Relaxed crystal structures

AuSi3P3 (R3m), relaxed in r2SCAN+rVV10:
{"group": "R3m", "cell": {"a": 3.506, "c": 39.426}, "sites": [["P", "3a", 0, 0, 0], ["Si", "3a", 0, 0, 0.3584], ["Si", "3a", 0, 0, 0.4177], ["P", "3a", 0, 0, 0.7765], ["Au", "3a", 0, 0, 0.8369], ["Si", "3a", 0, 0, 0.8967], ["P", "3a", 0, 0, 0.2559]]}

AuSiP (P63mc), relaxed in r2SCAN+rVV10:
{"group": "P6_3mc", "cell": {"a": 3.478, "c": 11.485}, "sites": [["Au", "2b", "1/3", "2/3", 0], ["Si", "2b", "1/3", "2/3", 0.2029], ["P", "2b", "1/3", "2/3", 0.7937]]}

RbNa2Au3P2 (R-3m), relaxed in r2SCAN+rVV10:
{"group": "R-3m", "cell": {"a": 5.825, "c": 18.986}, "sites": [["Rb", "3a", 0, 0, 0], ["Na", "6c", 0, 0, 0.4131], ["Au", "9d", 0.5, 0, 0.5], ["P", "6c", 0, 0, 0.2581]]}

Au3Si3P5 (Cm), relaxed in r2SCAN+rVV10:
{"group": "Cm", "cell": {"a": 11.874, "b": 6.844, "c": 6.06, "beta": 109.08}, "sites": [["Au", "2a", 0.5, 0, 0], ["Au", "4b", 0.2494, 0.2425, -0.0018], ["Si", "2a", 0.5663, 0, 0.405], ["Si", "4b", 0.3211, 0.255, 0.4053], ["P", "2a", 0.4312, 0, 0.5891], ["P", "4b", 0.1805, 0.2442, 0.5856], ["P", "2a", 0.0632, 0, 0.3955], ["P", "2a", 0.9398, 0, 0.6112]]}

MgAu2P4 (I41/a), relaxed in r2SCAN:
{"group": "I4_1/a", "origin": 2, "cell": {"a": 10.619, "c": 5.506}, "sites": [["Mg", "4b", 0, 0.25, 0.625], ["Au", "8c", 0, 0, 0], ["P", "16f", 0.1614, 0.5726, 0.2477]]}
